Relaxed crystal structures

LaIr3Si2 (Imma), relaxed in PBE:
{"group": "Imma", "cell": {"a": 7.254, "b": 9.862, "c": 5.666}, "sites": [["La", "4e", 0, 0.25, 0.7235], ["Ir", "4c", 0.25, 0.25, 0.25], ["Ir", "8f", 0.2793, 0, 0], ["Si", "8h", 0, 0.0791, 0.2032]]}

LaIr3Si2 (P6/mmm), relaxed in PBE:
{"group": "P6/mmm", "cell": {"a": 5.647, "c": 3.702}, "sites": [["La", "1a", 0, 0, 0], ["Ir", "3g", 0.5, 0, 0.5], ["Si", "2c", "1/3", "2/3", 0]]}

LaIr2Si (I41/amd), relaxed in PBE:
{"group": "I4_1/amd", "origin": 2, "cell": {"a": 4.156, "c": 35.587}, "sites": [["La", "8e", 0, 0.25, 0.2002], ["Ir", "8e", 0, 0.25, 0.0219], ["Ir", "4a", 0, 0.75, 0.125], ["Ir", "4b", 0, 0.25, 0.375], ["Si", "8e", 0, 0.25, 0.0893]]}

La2Ir3Si (R-3m), relaxed in PBE:
{"group": "R-3m", "cell": {"a": 5.699, "c": 12.109}, "sites": [["La", "6c", 0, 0, 0.3737], ["Ir", "9d", 0.5, 0, 0.5], ["Si", "3a", 0, 0, 0]]}

La3Ir4Si4 (Immm), relaxed in PBE:
{"group": "Immm", "cell": {"a": 4.203, "b": 4.159, "c": 24.855}, "sites": [["La", "2a", 0, 0, 0], ["La", "4j", 0.5, 0, 0.3558], ["Ir", "4j", 0.5, 0, 0.1001], ["Ir", "4i", 0, 0, 0.2494], ["Si", "4j", 0.5, 0, 0.1989], ["Si", "4i", 0, 0, 0.4515]]}

La2Ir3Si3 (I-4m2), relaxed in PBE:
{"group": "I-4m2", "cell": {"a": 4.207, "c": 34.88}, "sites": [["La", "4f", 0, 0.5, 0.9244], ["La", "4e", 0, 0, 0.678], ["Ir", "2a", 0, 0, 0], ["Ir", "2b", 0, 0, 0.5], ["Ir", "4f", 0, 0.5, 0.106], ["Ir", "4e", 0, 0, 0.2144], ["Si", "4f", 0, 0.5, 0.036], ["Si", "4e", 0, 0, 0.1449], ["Si", "2c", 0, 0.5, 0.25], ["Si", "2d", 0, 0.5, 0.75]]}

La3Ir5Si (P-3m1), relaxed in PBE:
{"group": "P-3m1", "cell": {"a": 5.624, "c": 12.493}, "sites": [["La", "2c", 0, 0, 0.3768], ["La", "2d", "1/3", "2/3", 0.0382], ["La", "2d", "1/3", "2/3", 0.2925], ["Ir", "1a", 0, 0, 0], ["Ir", "3f", 0.5, 0, 0.5], ["Ir", "6i", 0.8334, 0.1666, 0.1737], ["Si", "2d", "1/3", "2/3", 0.6603]]}

La3Ir5Si (C2/m), relaxed in PBE:
{"group": "C2/m", "cell": {"a": 16.999, "b": 5.619, "c": 7.693, "beta": 111.36}, "sites": [["La", "4i", 0.2516, 0, 0.8726], ["La", "4i", 0.5792, 0, 0.2017], ["La", "4i", 0.9172, 0, 0.5504], ["Ir", "2a", 0, 0, 0], ["Ir", "2d", 0, 0.5, 0.5], ["Ir", "4i", 0.17, 0, 0.164], ["Ir", "4f", 0.25, 0.25, 0.5], ["Ir", "8j", 0.0881, 0.248, 0.8283], ["Si", "4i", 0.3327, 0, 0.3397]]}

La3Ir4Si3 (Cmcm), relaxed in PBE:
{"group": "Cmcm", "cell": {"a": 4.25, "b": 46.406, "c": 4.205}, "sites": [["La", "4c", 0, 0.4622, 0.25], ["La", "4c", 0, 0.8823, 0.25], ["La", "4c", 0, 0.1942, 0.25], ["Ir", "4c", 0, 0.0159, 0.25], ["Ir", "4c", 0, 0.5911, 0.25], ["Ir", "4c", 0, 0.33, 0.25], ["Ir", "4c", 0, 0.7503, 0.25], ["Si", "4c", 0, 0.0666, 0.25], ["Si", "4c", 0, 0.643, 0.25], ["Si", "4c", 0, 0.2772, 0.25]]}

La2Ir3Si2 (Amm2), relaxed in PBE:
{"group": "Amm2", "cell": {"a": 4.228, "b": 4.169, "c": 32.224}, "sites": [["La", "2a", 0, 0, 0.5825], ["La", "2a", 0, 0, 0.1918], ["La", "2b", 0.5, 0, 0.3078], ["La", "2b", 0.5, 0, 0.9189], ["Ir", "2a", 0, 0, -0.0004], ["Ir", "2b", 0.5, 0, 0.4988], ["Ir", "2b", 0.5, 0, 0.1123], ["Ir", "2b", 0.5, 0, 0.66], ["Ir", "2a", 0, 0, 0.7695], ["Ir", "2a", 0, 0, 0.3839], ["Si", "2b", 0.5, 0, 0.0384], ["Si", "2b", 0.5, 0, 0.7333], ["Si", "2a", 0, 0, 0.8444], ["Si", "2a", 0, 0, 0.4604]]}

La2Ir3Si2 (Cmcm), relaxed in PBE:
{"group": "Cmcm", "cell": {"a": 4.122, "b": 32.637, "c": 4.222}, "sites": [["La", "4c", 0, 0.4458, 0.25], ["La", "4c", 0, 0.8309, 0.25], ["Ir", "4c", 0, 0.0234, 0.25], ["Ir", "4c", 0, 0.6356, 0.25], ["Ir", "4c", 0, 0.2503, 0.25], ["Si", "4c", 0, 0.0956, 0.25], ["Si", "4c", 0, 0.7111, 0.25]]}
